Relaxed structures from a DFT study of these cases:
- Ru (P63/mmc)
- pseudomorphic Ru on bare WC(0001), ending in W

They can include metastable forms and reference structures, such as a clean host or a free molecule. Learned potentials proposed many of the starting structures, and made any amorphous part.

Whole layers (C3RuW4), relaxed in r2SCAN+rVV10 with the first 3 atoms held:
8
Lattice="2.5176 1.4536 0 -2.5176 1.4536 0 0 0 30.5" pbc="T T F"
W 0 0 2
C -0.839 1.454 3.416
W 0 0 4.833
C -0.839 1.453 6.245
W -2.517 1.453 7.671
C -0.839 1.453 9.067
W 0 2.907 10.501
Ru 0.84 1.453 12.511

Whole layers (C3RuW4), relaxed in r2SCAN+rVV10 with the first 3 atoms held:
8
Lattice="2.5176 1.4536 0 -2.5176 1.4536 0 0 0 30.5" pbc="T T F"
W 0 0 2
C -0.839 1.454 3.416
W 0 0 4.833
C -0.839 1.454 6.239
W 0 0 7.673
C -0.84 1.453 9.066
W 2.517 1.454 10.496
Ru -0.84 1.454 12.498

Whole layers (C3RuW4), relaxed in PBEsol with the first 3 atoms held:
8
Lattice="2.5176 1.4536 0 -2.5176 1.4536 0 0 0 30.5" pbc="T T F"
W 0 0 2
C -0.839 1.454 3.416
W 0 0 4.833
C -0.839 1.453 6.236
W 0 2.906 7.664
C -0.84 1.453 9.054
W -0.001 2.906 10.48
Ru -0.84 1.452 12.473

Whole layers (C3RuW4), relaxed in rev-vdW-DF2 with the first 3 atoms held:
8
Lattice="2.5176 1.4536 0 -2.5176 1.4536 0 0 0 30.5" pbc="T T F"
W 0 0 2
C -0.839 1.454 3.416
W 0 0 4.833
C -0.839 1.453 6.246
W 0 0 7.686
C -0.839 1.453 9.085
W 0 2.907 10.523
Ru -0.84 1.453 12.537

Whole layers (C3RuW4), relaxed in RPBE with the first 3 atoms held:
8
Lattice="2.5176 1.4536 0 -2.5176 1.4536 0 0 0 30.5" pbc="T T F"
W 0 0 2
C -0.839 1.454 3.416
W 0 0 4.833
C -0.839 1.454 6.258
W 0 0.001 7.708
C -0.839 1.454 9.119
W 0.001 0.001 10.565
Ru -0.839 1.454 12.605

Whole layers (C3Ru2W4, net moment 1.2 μB), relaxed in r2SCAN+rVV10 with the first 3 atoms held:
9
Lattice="2.5176 1.4536 0 -2.5176 1.4536 0 0 0 30.5" pbc="T T F"
W 0 0 2
C -0.839 1.454 3.416
W 0 0 4.833
C -0.84 1.453 6.247
W 2.517 1.453 7.671
C -0.84 1.453 9.087
W -0.001 2.906 10.482
Ru -0.84 1.452 12.685
Ru 0.838 1.452 14.666

Whole layers (C3Ru2W4), relaxed in r2SCAN+rVV10 with the first 3 atoms held:
9
Lattice="2.5176 1.4536 0 -2.5176 1.4536 0 0 0 30.5" pbc="T T F"
W 0 0 2
C -0.839 1.454 3.416
W 0 0 4.833
C -0.839 1.453 6.245
W -2.517 1.453 7.673
C -0.839 1.453 9.083
W 0.001 2.906 10.492
Ru -0.838 1.453 12.642
Ru 0.001 2.906 14.582

Whole layers (C3Ru2W4), relaxed in r2SCAN+rVV10 with the first 3 atoms held:
9
Lattice="2.5176 1.4536 0 -2.5176 1.4536 0 0 0 30.5" pbc="T T F"
W 0 0 2
C -0.839 1.454 3.416
W 0 0 4.833
C -0.839 1.454 6.255
W 0 0 7.669
C -0.839 1.454 9.094
W 2.517 1.454 10.487
Ru 0.837 1.454 12.677
Ru 2.515 1.454 14.6

Whole layers (C3Ru2W4), relaxed in PBEsol with the first 3 atoms held:
9
Lattice="2.5176 1.4536 0 -2.5176 1.4536 0 0 0 30.5" pbc="T T F"
W 0 0 2
C -0.839 1.454 3.416
W 0 0 4.833
C -0.839 1.454 6.241
W 0 0 7.664
C -0.839 1.453 9.072
W 2.517 1.453 10.477
Ru -0.839 1.453 12.623
Ru 0 0 14.555

Whole layers (C3Ru2W4), relaxed in rev-vdW-DF2 with the first 3 atoms held:
9
Lattice="2.5176 1.4536 0 -2.5176 1.4536 0 0 0 30.5" pbc="T T F"
W 0 0 2
C -0.839 1.454 3.416
W 0 0 4.833
C -0.839 1.453 6.252
W 2.517 1.453 7.686
C -0.84 1.453 9.103
W -0.001 2.906 10.519
Ru -0.84 1.453 12.683
Ru -0.001 2.906 14.642

Whole layers (C3Ru2W4), relaxed in RPBE with the first 3 atoms held:
9
Lattice="2.5176 1.4536 0 -2.5176 1.4536 0 0 0 30.5" pbc="T T F"
W 0 0 2
C -0.839 1.454 3.416
W 0 0 4.833
C -0.839 1.453 6.265
W 2.517 1.453 7.708
C -0.84 1.453 9.138
W -0.001 2.907 10.56
Ru -0.84 1.452 12.758
Ru -0.001 2.905 14.746

Whole layers (C3Ru3W4), relaxed in r2SCAN+rVV10 with the first 3 atoms held:
10
Lattice="2.5176 1.4536 0 -2.5176 1.4536 0 0 0 30.5" pbc="T T F"
W 0 0 2
C -0.839 1.454 3.416
W 0 0 4.833
C -0.84 1.453 6.241
W -0.002 2.905 7.672
C -0.842 1.45 9.072
W -0.003 2.903 10.487
Ru -0.845 1.446 12.574
Ru -0.008 2.895 14.734
Ru 0.83 1.441 16.671

Whole layers (C3Ru3W4), relaxed in r2SCAN+rVV10 with the first 3 atoms held:
10
Lattice="2.5176 1.4536 0 -2.5176 1.4536 0 0 0 30.5" pbc="T T F"
W 0 0 2
C -0.839 1.454 3.416
W 0 0 4.833
C -0.839 1.454 6.247
W 0.001 0 7.67
C -0.838 1.454 9.083
W -2.516 1.454 10.483
Ru -0.837 1.454 12.627
Ru -2.514 1.454 14.695
Ru -0.836 1.454 16.605

Whole layers (C3Ru3W4), relaxed in r2SCAN+rVV10 with the first 3 atoms held:
10
Lattice="2.5176 1.4536 0 -2.5176 1.4536 0 0 0 30.5" pbc="T T F"
W 0 0 2
C -0.839 1.454 3.416
W 0 0 4.833
C -0.839 1.453 6.243
W 2.517 1.453 7.672
C -0.84 1.453 9.077
W 2.517 1.453 10.487
Ru -0.841 1.452 12.597
Ru 0.838 1.453 14.789
Ru 2.516 1.453 16.716

Whole layers (C3Ru3W4), relaxed in r2SCAN+rVV10 with the first 3 atoms held:
10
Lattice="2.5176 1.4536 0 -2.5176 1.4536 0 0 0 30.5" pbc="T T F"
W 0 0 2
C -0.839 1.454 3.416
W 0 0 4.833
C -0.839 1.454 6.245
W -0.001 0 7.671
C -0.84 1.453 9.082
W 2.517 1.454 10.482
Ru -0.842 1.454 12.63
Ru 0.836 1.453 14.73
Ru -0.843 1.453 16.631

Whole layers (C3Ru3W4), relaxed in r2SCAN+rVV10 with the first 3 atoms held:
10
Lattice="2.5176 1.4536 0 -2.5176 1.4536 0 0 0 30.5" pbc="T T F"
W 0 0 2
C -0.839 1.454 3.416
W 0 0 4.833
C -0.839 1.454 6.251
W 0 0 7.67
C -0.84 1.454 9.086
W -0.001 0.001 10.494
Ru 0.839 1.454 12.611
Ru 0 0 14.751
Ru -0.839 1.454 16.697

Whole layers (C3Ru3W4), relaxed in r2SCAN+rVV10 with the first 3 atoms held:
10
Lattice="2.5176 1.4536 0 -2.5176 1.4536 0 0 0 30.5" pbc="T T F"
W 0 0 2
C -0.839 1.454 3.416
W 0 0 4.833
C -0.839 1.454 6.253
W 2.517 1.454 7.668
C -0.84 1.454 9.089
W 2.517 1.454 10.486
Ru 0.836 1.454 12.662
Ru 2.514 1.454 14.702
Ru 0.835 1.454 16.621

Whole layers (C3Ru3W4), relaxed in PBEsol with the first 3 atoms held:
10
Lattice="2.5176 1.4536 0 -2.5176 1.4536 0 0 0 30.5" pbc="T T F"
W 0 0 2
C -0.839 1.454 3.416
W 0 0 4.833
C -0.839 1.454 6.242
W 0 0 7.661
C -0.839 1.454 9.07
W 0 0 10.467
Ru -0.839 1.454 12.605
Ru 0 0 14.665
Ru -0.839 1.454 16.57

Whole layers (C3Ru3W4), relaxed in rev-vdW-DF2 with the first 3 atoms held:
10
Lattice="2.5176 1.4536 0 -2.5176 1.4536 0 0 0 30.5" pbc="T T F"
W 0 0 2
C -0.839 1.454 3.416
W 0 0 4.833
C -0.839 1.453 6.253
W 2.517 1.453 7.682
C -0.84 1.453 9.101
W 2.517 1.453 10.509
Ru -0.84 1.453 12.661
Ru 2.517 1.453 14.747
Ru -0.84 1.453 16.68

Whole layers (C3Ru3W4), relaxed in RPBE with the first 3 atoms held:
10
Lattice="2.5176 1.4536 0 -2.5176 1.4536 0 0 0 30.5" pbc="T T F"
W 0 0 2
C -0.839 1.454 3.416
W 0 0 4.833
C -0.839 1.454 6.265
W 0 0 7.704
C -0.839 1.454 9.136
W 0.001 0.001 10.552
Ru -0.839 1.454 12.738
Ru 0 0 14.855
Ru -0.839 1.454 16.819
